Relaxed surfaces of Ba2YC2O6F3 (Pbcn)

Miller indices refer to the conventional cell with roughly a = 9.5 Å, b = 7.0 Å, c = 11.8 Å. A slab's termination, or an adsorbate's site, needn't be the most stable one. Unless it was free, the lattice is the bulk crystal's, which may come from another functional.

A (212) slab (32 Ba, 32 C, 48 F, 96 O and 16 Y atoms), relaxed in r2SCAN with the first 96 atoms held:
224
Lattice="15.1323 0 0 5.9222 15.7575 0 0 0 29.5023" pbc="T T F"
C 7.063 1.168 12.245
Y 15.791 7.068 12.231
O 18.525 10.147 12.253
Y 8.225 7.346 12.378
C 17.59 9.299 12.379
O 17.342 12.742 12.358
F 4.237 3.936 12.525
O 13.626 6.071 12.511
O 6.815 5.403 12.644
Ba 1.594 3.17 12.664
O 14.008 8.781 12.749
F 12.212 11.703 12.734
Ba 5.98 14.955 12.725
F 12.83 0.249 12.793
O 3.48 1.152 12.881
O 19.477 12.643 12.894
O 8.95 5.014 13.027
C 8.726 12.609 12.957
F 10.689 2.059 13.103
C 7.723 4.628 13.149
C 13.332 4.982 13.091
F 10.366 7.55 13.138
O 12.105 4.595 13.214
O 7.5 12.724 13.346
C 18.25 12.758 13.283
O 17.574 8.457 13.359
F 8.225 9.361 13.447
O 7.047 0.828 13.492
Ba 5.865 10.412 13.515
F 14.764 13.664 13.506
O 14.239 4.207 13.596
Ba 4.328 6.44 13.577
O 7.429 3.538 13.729
F 16.817 5.674 13.715
C 3.464 0.311 13.861
Y 12.83 2.264 13.862
O 9.634 12.625 13.882
Y 5.264 2.541 14.009
C 13.991 8.441 13.995
O 8.452 15.22 13.988
F 14.971 1.52 14.119
Ba 12.121 13.978 14.218
Ba 10.585 10.006 14.28
O 14.979 7.713 14.412
F 15.791 11.202 14.424
O 17.956 12.889 14.51
O 4.452 0.373 14.698
O 7.998 6.945 14.734
O 13.057 8.813 14.769
O 16.603 15.384 14.804
O 3.098 2.869 14.992
F 5.264 4.556 15.078
O 6.076 8.044 15.09
Ba 10.47 5.751 15.223
Ba 8.934 1.779 15.284
F 6.084 14.237 15.384
O 12.603 0.538 15.515
C 7.063 7.316 15.507
Y 15.791 13.216 15.493
O 11.42 3.133 15.62
Y 8.225 13.494 15.64
C 17.59 15.447 15.641
F 4.237 10.084 15.787
O 13.626 12.219 15.773
Ba 16.726 9.318 15.926
O 6.815 11.551 15.906
F 6.29 2.094 15.996
Ba 15.19 5.346 15.987
O 14.008 14.929 16.011
F 12.83 6.397 16.055
O 3.48 7.3 16.143
C 2.804 2.999 16.219
O 13.555 3.034 16.156
O 8.95 11.162 16.289
F 10.689 8.207 16.365
C 7.723 10.776 16.411
C 13.332 11.13 16.353
F 10.366 13.698 16.4
C 12.328 3.149 16.545
O 12.105 10.743 16.476
O 1.578 3.114 16.608
O 17.574 14.605 16.621
F 8.225 15.509 16.709
Ba 15.075 0.802 16.777
F 8.842 4.054 16.768
O 7.047 6.976 16.754
Ba 19.461 12.588 16.838
O 14.239 10.355 16.858
O 7.429 9.686 16.991
F 16.817 11.822 16.977
O 3.712 3.015 17.144
C 3.464 6.459 17.123
Y 12.83 8.412 17.124
O 2.53 5.61 17.25
Y 5.264 8.689 17.271
C 13.991 14.589 17.257
O 13.753 9.882 8.211
F 8.142 15.531 8.201
O 1.471 3.029 8.295
O 12.002 11.246 8.611
F 6.166 1.971 8.826
O 9.023 5.558 8.775
O 3.433 3.928 8.93
Ba 14.895 5.145 8.905
Ba 16.185 9.337 8.903
O 20.295 15.149 8.902
C 12.953 10.493 8.987
O 4.877 12.938 8.963
C 2.524 3.104 9.074
O 17.287 6.907 9.093
Y 0.747 1.009 9.176
F 18.793 10.064 9.264
Ba 7.675 12.947 9.342
F 10.123 13.505 9.341
O 12.739 15.073 9.333
Y 8.126 1.205 9.386
C 19.698 14.128 9.374
O 14.029 2.547 9.465
Ba 5.918 8.703 9.64
O 9.14 10.822 9.605
F 12.525 5.529 9.685
O 4.319 6.678 9.66
O 14.877 14.75 9.698
F 10.245 1.528 9.762
C 8.728 6.216 9.777
C 13.67 14.286 9.79
F 16.661 11.647 9.934
C 3.071 6.742 9.977
O 2.528 2.212 10.06
O 7.494 6.551 10.104
Ba 4.388 0.183 10.176
F 8.174 3.245 10.169
Ba 5.768 4.332 10.184
F 14.748 7.474 10.245
O 13.085 10.332 10.303
O 13.412 13.168 10.326
O 18.828 14.209 10.323
C 9.244 9.96 10.542
Y 18.729 11.855 10.63
Y 11.258 12.097 10.634
C 13.954 2.265 10.72
O 9.635 6.572 10.675
F 7.499 15.226 10.668
O 8.321 9.104 10.761
F 5.752 11.11 10.844
Ba 10.652 3.977 10.853
Ba 12.111 7.816 10.951
O 14.942 1.552 11.211
F 15.756 4.999 11.169
O 2.759 6.672 11.235
O 10.328 9.968 11.265
O 8.06 0.804 11.535
O 13.015 2.66 11.464
O 16.607 9.235 11.538
O 9.021 12.5 11.729
O 6.092 1.859 11.771
F 11.27 14.161 11.766
Ba 16.512 15.385 11.835
Ba 14.8 11.445 12.038
F 6.026 8.091 12.143
F 15.029 7.666 17.359
Ba 6.254 4.313 17.465
Ba 4.543 0.372 17.667
F 9.785 1.597 17.736
O 14.963 13.899 17.732
O 12.033 3.257 17.773
O 4.447 6.522 17.964
O 8.039 13.098 18.038
O 12.994 14.953 17.967
O 10.726 5.79 18.237
O 18.295 9.086 18.267
F 5.298 10.758 18.334
O 6.113 14.205 18.291
Ba 8.943 7.941 18.551
Ba 10.402 11.78 18.65
F 15.302 4.648 18.658
O 12.734 6.653 18.742
F 13.555 0.532 18.834
O 11.419 9.185 18.827
C 7.1 13.492 18.782
Y 9.796 3.661 18.869
Y 2.326 3.902 18.872
C 11.811 5.798 18.96
O 2.226 1.548 19.179
O 7.643 2.589 19.176
O 7.969 5.426 19.199
F 6.306 8.284 19.257
Ba 15.287 11.426 19.318
F 12.88 12.513 19.333
Ba 16.667 15.574 19.327
O 13.561 9.206 19.398
O 18.527 13.545 19.442
C 17.983 9.016 19.525
F 4.394 4.111 19.568
C 7.385 1.472 19.712
C 12.326 9.542 19.725
F 10.81 14.229 19.741
O 6.178 1.007 19.804
O 16.735 9.079 19.842
F 8.53 10.229 19.818
O 11.915 4.935 19.897
Ba 15.137 7.055 19.862
O 7.026 13.21 20.037
C 1.357 1.63 20.128
Y 12.929 14.553 20.117
O 8.316 0.684 20.169
F 10.931 2.253 20.162
Ba 13.38 2.81 20.16
F 2.261 5.694 20.238
Y 20.308 14.748 20.326
O 3.767 8.851 20.409
C 18.531 12.654 20.428
O 16.177 2.819 20.54
C 8.102 5.265 20.515
O 0.759 0.609 20.6
Ba 4.87 6.42 20.599
Ba 6.159 10.612 20.597
O 17.621 11.83 20.572
O 12.032 10.2 20.727
F 14.888 13.787 20.677
O 9.053 4.511 20.891
O 19.583 12.728 21.207
F 12.912 0.227 21.301
O 7.302 5.875 21.292

A (100) slab (16 Ba, 16 C, 24 F, 48 O and 8 Y atoms), relaxed in r2SCAN:
112
Lattice="6.9598 0 0 0 11.8055 0 0 0 33.8238" pbc="T T F"
O 1.864 4.192 8.011
O 5.096 10.095 8.011
C 3.145 4.114 8.248
C 3.815 10.017 8.248
O 3.883 5.134 8.279
O 3.077 11.037 8.279
O 3.562 2.938 8.625
O 3.398 8.841 8.625
Ba 5.216 0.868 8.763
Ba 1.744 6.771 8.763
F 0.862 0.861 9.027
F 6.097 6.764 9.027
F 6.398 3.064 9.476
F 0.562 8.967 9.476
Y 1.567 2.749 9.846
Y 5.393 8.652 9.846
F 1.158 4.88 10.681
F 5.801 10.783 10.681
O 3.293 1.171 10.763
Ba 5.333 4.942 10.786
O 3.667 7.074 10.763
Ba 1.627 10.845 10.786
O 3.155 3.225 11.564
O 3.805 9.128 11.564
O 0.686 1.559 11.697
C 3.606 2.018 11.69
O 6.274 7.462 11.697
C 3.354 7.921 11.69
O 4.34 1.672 12.661
C 0.091 2.054 12.705
O 6.648 3.285 12.718
O 2.62 7.575 12.661
C 6.869 7.957 12.705
O 0.312 9.188 12.718
Ba 1.822 5.025 13.392
Ba 5.138 10.928 13.392
F 4.522 4.94 13.635
F 2.438 10.843 13.635
O 6.806 1.345 13.753
O 0.153 7.248 13.753
F 2.781 2.919 14.53
F 4.179 8.822 14.53
Y 5.064 2.936 14.554
Y 1.896 8.839 14.554
F 4.523 0.897 15.439
O 6.821 4.518 15.379
F 2.437 6.8 15.439
O 0.139 10.421 15.379
Ba 1.821 0.812 15.68
Ba 5.138 6.715 15.68
O 6.641 2.548 16.347
O 0.319 8.451 16.347
C 0.137 3.758 16.389
C 6.823 9.661 16.389
O 4.305 4.184 16.457
O 2.654 10.086 16.457
C 3.616 3.758 17.435
O 0.825 4.184 17.366
C 3.343 9.661 17.435
O 6.134 10.086 17.366
O 3.161 2.548 17.477
O 3.799 8.451 17.477
Ba 5.301 0.812 18.144
Ba 1.658 6.715 18.144
F 1.043 0.897 18.384
O 3.341 4.518 18.444
F 5.916 6.8 18.384
O 3.619 10.421 18.444
Y 1.584 2.936 19.27
F 6.261 2.919 19.294
F 0.699 8.822 19.294
Y 5.376 8.839 19.27
O 3.326 1.345 20.07
O 3.633 7.248 20.07
F 1.042 4.94 20.189
F 5.918 10.843 20.189
Ba 5.302 5.025 20.432
Ba 1.658 10.928 20.432
C 3.571 2.054 21.119
O 3.168 3.285 21.106
C 3.389 7.957 21.119
O 3.792 9.188 21.106
O 0.86 1.672 21.163
O 6.1 7.575 21.163
O 4.166 1.559 22.126
C 0.126 2.018 22.134
O 2.794 7.462 22.126
C 6.834 7.921 22.134
O 6.635 3.225 22.26
O 0.325 9.128 22.26
Ba 1.853 4.942 23.038
Ba 5.107 10.845 23.038
O 6.773 1.171 23.061
F 4.638 4.88 23.143
O 0.187 7.074 23.061
F 2.321 10.783 23.143
Y 5.047 2.749 23.978
Y 1.913 8.652 23.978
F 2.918 3.064 24.348
F 4.042 8.967 24.348
F 4.342 0.861 24.797
F 2.618 6.764 24.797
Ba 1.736 0.868 25.061
Ba 5.224 6.771 25.061
O 0.082 2.938 25.199
O 6.878 8.841 25.199
O 0.403 5.134 25.545
O 6.557 11.037 25.545
C 6.624 4.114 25.576
C 0.335 10.017 25.576
O 5.344 4.192 25.812
O 1.616 10.095 25.812

A (001) slab (8 Ba, 8 C, 12 F, 24 O and 4 Y atoms), relaxed in r2SCAN:
56
Lattice="6.9598 0 0 0 9.4666 0 0 0 25.9263" pbc="T T F"
F 0.997 1.106 8.005
F 4.476 3.627 8.005
Ba 5.312 1.091 8.115
Ba 1.832 3.642 8.115
O 6.936 5.51 8.485
O 3.456 8.69 8.485
O 4.29 6.626 8.76
O 0.81 7.574 8.76
C 0.171 6.578 9.191
C 3.651 7.622 9.191
O 3.15 1.794 9.644
O 6.63 2.94 9.644
Y 5.096 4.778 9.954
Y 1.616 9.422 9.954
F 6.267 0.022 10.061
F 2.787 4.711 10.061
O 6.627 6.545 10.401
O 3.147 7.655 10.401
C 3.628 1.848 10.856
C 0.148 2.886 10.856
O 0.849 1.906 11.243
O 4.329 2.828 11.243
O 3.368 0.845 11.618
O 6.847 3.889 11.618
F 4.536 5.606 12.021
F 1.056 8.593 12.021
Ba 1.819 5.901 12.144
Ba 5.299 8.299 12.144
Ba 1.661 1.168 13.783
Ba 5.141 3.566 13.783
F 5.904 0.873 13.906
F 2.424 3.86 13.906
O 0.112 5.578 14.308
O 3.592 8.622 14.308
O 2.631 6.639 14.683
O 6.111 7.561 14.683
C 6.812 6.581 15.07
C 3.332 7.619 15.07
O 3.813 1.812 15.525
O 0.333 2.922 15.525
F 4.173 4.756 15.866
F 0.693 9.444 15.866
Y 5.343 0.045 15.972
Y 1.863 4.688 15.972
O 0.33 6.527 16.282
O 3.81 7.673 16.282
C 3.309 1.845 16.736
C 6.789 2.889 16.736
O 6.15 1.893 17.166
O 2.67 2.84 17.166
O 3.503 0.777 17.441
O 0.023 3.956 17.441
Ba 5.128 5.825 17.811
Ba 1.648 8.375 17.811
F 2.483 5.84 17.921
F 5.963 8.36 17.921

A (100) slab (16 Ba, 16 C, 24 F, 48 O and 8 Y atoms), relaxed in r2SCAN:
112
Lattice="6.9598 0 0 0 11.8055 0 0 0 35.6424" pbc="T T F"
O 4.685 3.647 8.448
O 2.275 9.55 8.448
C 3.551 3.538 8.934
C 3.409 9.44 8.934
O 2.909 2.393 8.965
O 4.051 8.295 8.965
Ba 5.194 1.001 9.515
Ba 1.766 6.903 9.515
O 2.918 4.509 9.576
O 4.042 10.412 9.576
F 0.811 0.923 10.035
F 6.149 6.826 10.035
F 6.374 3.075 10.589
F 0.586 8.978 10.589
Y 1.598 2.896 10.77
Y 5.362 8.799 10.77
O 3.376 1.319 11.586
F 1.081 4.993 11.595
O 3.583 7.222 11.586
F 5.879 10.895 11.595
Ba 5.334 5.092 11.776
Ba 1.626 10.994 11.776
O 3.255 3.353 12.425
O 3.705 9.256 12.425
C 3.668 2.13 12.554
C 3.292 8.033 12.554
O 0.882 1.736 12.714
O 6.078 7.638 12.714
O 4.329 1.744 13.558
O 2.631 7.646 13.558
C 0.151 2.165 13.658
O 6.646 3.374 13.668
C 6.809 8.067 13.658
O 0.314 9.277 13.668
Ba 1.826 5.107 14.293
Ba 5.134 11.01 14.293
F 4.523 5.024 14.551
F 2.437 10.927 14.551
O 6.801 1.411 14.659
O 0.159 7.314 14.659
F 2.776 2.997 15.43
F 4.184 8.9 15.43
Y 5.058 3.007 15.461
Y 1.902 8.91 15.461
F 4.518 0.97 16.343
O 6.82 4.599 16.294
F 2.442 6.873 16.343
O 0.14 10.502 16.294
Ba 1.821 0.887 16.592
Ba 5.139 6.79 16.592
O 6.64 2.623 17.251
C 0.135 3.835 17.299
O 0.319 8.526 17.251
C 6.825 9.738 17.299
O 4.302 4.255 17.362
O 2.658 10.158 17.362
C 3.615 3.835 18.343
O 0.822 4.255 18.28
C 3.345 9.738 18.343
O 6.138 10.158 18.28
O 3.161 2.623 18.392
O 3.799 8.526 18.392
Ba 5.3 0.887 19.051
Ba 1.659 6.79 19.051
F 1.038 0.97 19.299
O 3.34 4.599 19.348
F 5.922 6.873 19.299
O 3.619 10.502 19.348
Y 1.578 3.007 20.181
F 6.256 2.997 20.213
F 0.704 8.9 20.213
Y 5.382 8.91 20.181
O 3.321 1.411 20.984
O 3.639 7.314 20.984
F 1.043 5.024 21.092
F 5.917 10.927 21.092
Ba 5.306 5.107 21.349
Ba 1.654 11.01 21.349
C 3.631 2.165 21.984
O 3.166 3.374 21.975
C 3.329 8.067 21.984
O 3.794 9.277 21.975
O 0.849 1.744 22.085
O 6.111 7.646 22.085
O 4.362 1.736 22.928
O 2.598 7.638 22.928
C 0.188 2.13 23.089
C 6.772 8.033 23.089
O 6.735 3.353 23.217
O 0.225 9.256 23.217
Ba 1.854 5.092 23.867
Ba 5.105 10.994 23.867
F 4.561 4.993 24.048
F 2.399 10.895 24.048
O 6.856 1.319 24.056
O 0.104 7.222 24.056
Y 5.078 2.896 24.872
Y 1.882 8.799 24.872
F 2.894 3.075 25.054
F 4.066 8.978 25.054
F 4.291 0.923 25.608
F 2.669 6.826 25.608
Ba 1.714 1.001 26.127
O 6.398 4.509 26.066
Ba 5.246 6.903 26.127
O 0.562 10.412 26.066
O 6.389 2.393 26.677
C 0.071 3.538 26.708
O 0.571 8.295 26.677
C 6.889 9.44 26.708
O 1.205 3.647 27.194
O 5.755 9.55 27.194

A (122) slab (32 Ba, 32 C, 48 F, 96 O and 16 Y atoms), relaxed in r2SCAN:
224
Lattice="13.7043 0 0 -3.5346 19.8597 0 0 0 27.0315" pbc="T T F"
O 3.614 14.481 7.695
C 4.565 15.313 8.047
O 3.601 10.783 8.143
F 8.914 16.674 8.135
O -0.628 7.263 8.194
O 4.338 16.553 8.196
F 5.484 8.481 8.268
O 5.717 14.772 8.278
F -2.181 19.379 8.299
Ba 3.687 6.818 8.436
O 6.145 0.182 8.559
O 7.789 6.128 8.618
Y 4.718 12.666 8.588
O 4.824 2.006 8.735
F -0.263 2.946 8.714
O 5.739 5.204 8.84
F 0.705 11.843 8.811
O -2.591 14.58 8.814
F 10.584 3.988 8.963
C -0.002 6.503 9.006
Ba 10.527 6.617 8.978
C 7.019 5.244 9.063
O 9.226 11.584 9.073
F 1.382 16.944 9.136
C 5.759 1.263 9.153
Ba 1.921 1.86 9.197
Ba 8.875 2.048 9.2
Ba 1.276 14.169 9.226
Ba 8.585 14.264 9.237
Y 10.091 18.054 9.218
O 1.227 6.734 9.319
C 3.692 10.229 9.301
O -1.883 16.655 9.278
C -1.838 15.362 9.431
Y 3.178 18.045 9.462
O 7.955 19.117 9.484
O -0.616 5.521 9.589
C 10.149 10.869 9.579
F 6.565 12.426 9.589
F 3.199 4.277 9.727
O 2.975 9.24 9.656
O 7.454 4.268 9.837
Ba 7.228 9.352 9.804
Ba 0.09 9.63 9.815
O 11.337 11.265 9.811
C 12.017 0.375 9.85
O 11.342 1.451 9.882
O 9.832 9.627 9.916
O 13.269 0.366 10.181
O 6.412 1.653 10.22
O 4.542 10.737 10.156
F 3.673 13.416 10.23
O -0.943 14.925 10.276
Y 12.254 3.585 10.446
F 4.847 19.253 10.367
Y 5.191 3.68 10.647
F 11.856 8.071 10.563
O 9.163 16.685 10.919
F 8.959 7.486 11.043
O 3.915 6.931 11.095
O 4.014 16.598 11.075
O 3.735 1.821 11.218
F 2.088 18.736 11.22
F 0.555 2.914 11.284
O 10.957 5.41 11.366
Ba -0.181 17.341 11.406
O 9.61 2.797 11.538
O 5.887 5.957 11.545
C 5.161 6.985 11.455
F 9.662 13.871 11.487
Ba 6.663 17.544 11.455
O 1.974 10.926 11.596
O 2.062 15.62 11.584
O -2.869 17.964 11.572
O 5.616 8.175 11.72
O 1.061 12.958 11.736
F 7.063 14.785 11.679
Ba 1.7 5.344 11.806
C 3.325 15.763 11.762
C 10.07 16.949 11.815
F 1.385 8.112 11.924
Ba -1.72 12.818 11.898
Y 10.436 8.875 12.072
Y 3.345 9.119 12.129
C 1.907 12.073 12.132
Ba 5.364 12.722 12.15
C 3.687 1.075 12.243
C 11.816 5.845 12.243
F -1.285 9.979 12.319
O 7.986 10.052 12.29
O 2.794 0.145 12.355
C 10.318 2.201 12.433
F 6.568 3.258 12.431
Ba 8.455 5.219 12.351
O 11.575 2.471 12.53
F 3.952 4.259 12.459
O -0.871 5.102 12.466
C 8.597 11.127 12.646
Ba 7.09 0.541 12.721
O 3.888 15.048 12.675
O 9.881 11.066 12.806
Ba 0.088 0.611 12.881
O 11.629 6.938 12.865
O 7.954 12.207 12.859
O 10.197 16.242 12.852
F -0.413 15.204 12.995
F 7.95 19.191 12.961
O 2.701 12.417 13.105
O 4.53 1.208 13.219
O 9.746 1.371 13.218
F 4.819 10.389 13.343
Y 8.617 14.455 13.356
Y 1.553 14.43 13.676
F 5.35 18.496 13.688
O 3.958 7.654 13.813
O 9.174 7.817 13.813
O 7.469 16.468 13.926
F 10.583 13.681 14.037
F 2.22 9.694 14.07
O 2.076 2.087 14.166
Ba -0.088 8.414 14.151
O -0.027 12.642 14.18
O 2.216 16.678 14.173
O 0.289 17.819 14.226
Ba 6.614 8.484 14.31
O 6.282 13.836 14.356
C 1.573 17.757 14.385
O 2.129 6.554 14.501
O 0.871 3.923 14.565
F 9.753 4.766 14.572
F 7.136 5.767 14.6
C 3.386 6.824 14.598
Ba 5.249 3.806 14.681
O 10.91 8.88 14.677
O 2.184 18.833 14.742
F -2.249 18.906 14.713
C 1.888 3.18 14.788
C 10.017 7.95 14.788
Ba 4.806 16.162 14.882
C 8.263 16.812 14.899
Y 6.825 19.766 14.903
Y 3.268 0.15 14.96
F 12.319 0.913 15.108
Ba -1.814 16.067 15.134
Ba 12.004 3.681 15.226
C 0.1 11.936 15.216
O 8.088 0.849 15.312
C 6.845 13.121 15.269
O 9.108 15.927 15.295
O 8.108 13.265 15.447
F 3.107 14.1 15.352
O 8.195 17.959 15.435
O 7.817 3.068 15.487
O 4.094 6.228 15.493
O -0.666 10.92 15.459
F 0.507 15.014 15.544
C 8.543 2.04 15.576
Ba 3.507 11.34 15.577
Ba 10.351 11.544 15.626
O 2.747 3.615 15.665
F -0.555 6.111 15.747
O 9.97 7.204 15.813
F 8.081 10.149 15.811
O 9.79 2.094 15.937
F 4.745 1.539 15.988
O 6.155 12.286 15.957
O 1.006 12.2 16.113
Y 8.514 5.345 16.384
F 1.848 0.954 16.468
Y 1.451 5.44 16.586
F 5.322 9.632 16.664
O 7.293 7.372 16.812
O 11.113 13.96 16.755
F 6.497 15.469 16.802
O 0.436 8.659 16.85
O 5.628 18.148 16.876
O 2.362 7.573 17.15
O 0.337 19.258 17.115
O 6.25 4.757 17.194
C 1.688 8.65 17.181
O -1.167 17.619 17.22
Ba 10.079 19.254 17.216
Ba 2.942 19.532 17.228
F 10.505 4.747 17.305
O 0.616 3.504 17.442
F 3.605 16.458 17.442
O 7.195 19.645 17.375
O 2.214 9.767 17.547
C 0.021 18.016 17.452
Y 6.992 10.84 17.569
C -1.697 13.523 17.601
O 12.477 2.291 17.712
C 6.478 18.655 17.731
Ba 4.829 6.977 17.832
Ba 11.783 7.165 17.834
Y 0.079 10.83 17.813
O -1.652 12.229 17.753
Ba 1.584 14.621 17.795
Ba 8.894 14.715 17.805
C 7.945 7.762 17.878
F 8.788 11.94 17.895
C 0.002 2.522 18.025
C 6.685 3.781 17.968
O 0.944 17.3 17.958
Ba 3.177 2.408 18.054
F 3.12 5.037 18.068
O 7.966 3.821 18.191
O -0.943 14.305 18.218
F 9.464 17.042 18.22
F 0.263 6.078 18.317
O 8.881 7.019 18.297
O 5.915 2.897 18.413
Y 5.452 16.218 18.443
O 7.559 8.843 18.472
Ba 10.017 2.207 18.596
F -1.354 9.506 18.733
F 8.22 0.544 18.764
O 0.628 1.762 18.837
O 5.831 12.332 18.836
O 4.452 14.113 18.753
F 1.256 12.21 18.897
O 6.569 18.101 18.888
C 5.604 13.572 18.984
O 6.556 14.404 19.336
